Relaxed point defects in Zn3Ga3O8 (R-3m)

Each is one defect in a periodic cell, named by the atoms that it adds and removes. Nearby atoms may have rearranged, and its site needn't be the most stable one. Unless it was free, the lattice is the bulk crystal's, which may come from another functional.

One O vacancy (Ga18O47Zn18, net moment 4 μB), relaxed in r2SCAN:
83
Lattice="8.8523 1.7036 4.8215 5.9015 -6.8145 -4.8215 -2.9508 8.5181 -4.8215" pbc="T T T"
O 4.316 0.908 -8.339
Ga 4.437 2.539 -7.207
Ga 1.467 2.578 -7.244
O 2.942 1.709 -6.182
O 1.343 4.251 -6.198
O 4.298 -0.936 -6.104
O 5.913 1.832 -6.122
O 4.542 4.194 -6.119
Zn 2.943 5.115 -5.453
Zn 5.893 -0.006 -5.435
Zn 5.902 3.408 -4.819
Zn 6.302 -3.64 -4.381
Zn 2.966 1.697 -4.217
Zn 8.857 1.704 -4.216
Zn 0.012 6.807 -4.185
O 5.917 -5.252 -3.509
O 7.499 -2.49 -3.511
O 10.206 -2.478 -3.508
O 3.011 -0.192 -3.514
O 8.817 -0.138 -3.536
O 5.848 -0.017 -3.457
O 11.786 0.003 -3.453
O 1.379 2.605 -3.517
O 4.541 2.619 -3.51
O 7.267 2.619 -3.517
O 10.437 2.648 -3.534
O -0.011 4.966 -3.528
O 5.907 4.978 -3.514
O 2.95 5.113 -3.483
O 8.846 5.162 -3.456
O 1.598 7.742 -3.53
O 8.842 -5.098 -3.449
Ga 1.481 4.27 -2.451
Ga 8.871 -3.4 -2.38
Ga 7.348 -0.852 -2.417
Ga 13.257 -0.855 -2.41
Ga 10.305 -0.839 -2.411
Ga 5.912 1.731 -2.403
Ga 11.782 1.709 -2.416
Ga 7.358 4.239 -2.401
Ga 4.421 4.264 -2.417
Ga 2.95 6.818 -2.421
Ga 4.397 -0.673 -2.276
Ga 8.679 6.748 -2.275
O 3.004 -1.734 -1.401
O 8.833 -1.692 -1.354
O 5.841 -1.586 -1.378
O 10.388 0.815 -1.358
O 0.01 3.403 -1.377
O 5.893 3.411 -1.351
O 2.96 8.51 -1.359
O 10.223 -4.323 -1.29
O 11.805 -1.556 -1.271
O 1.382 0.78 -1.308
O 7.246 0.781 -1.316
O 2.929 3.557 -1.298
O 8.849 3.557 -1.315
O 1.577 5.897 -1.322
O 4.296 5.894 -1.318
O 5.932 8.63 -1.327
O 4.549 0.873 -1.241
O 7.41 5.85 -1.243
Zn 11.819 -3.404 -0.614
Zn 2.944 1.738 -0.584
Zn 8.825 1.719 -0.631
Zn 5.84 6.82 -0.584
Zn 11.7 0.06 -0.063
Zn 5.935 0.015 0.022
Zn 2.954 5.129 -0.007
Zn 8.847 5.079 0.017
Zn 5.916 10.192 -0.007
Zn 8.865 -1.712 0.611
Zn 5.895 3.412 0.622
O 7.284 -0.792 1.306
O 10.529 -0.809 1.304
O 5.917 1.588 1.338
O 8.878 1.688 1.343
O 7.481 4.31 1.34
Ga 7.385 0.843 2.417
Ga 4.44 0.859 2.415
Ga 10.327 0.85 2.394
Ga 8.857 3.389 2.385
O 7.518 2.481 3.529
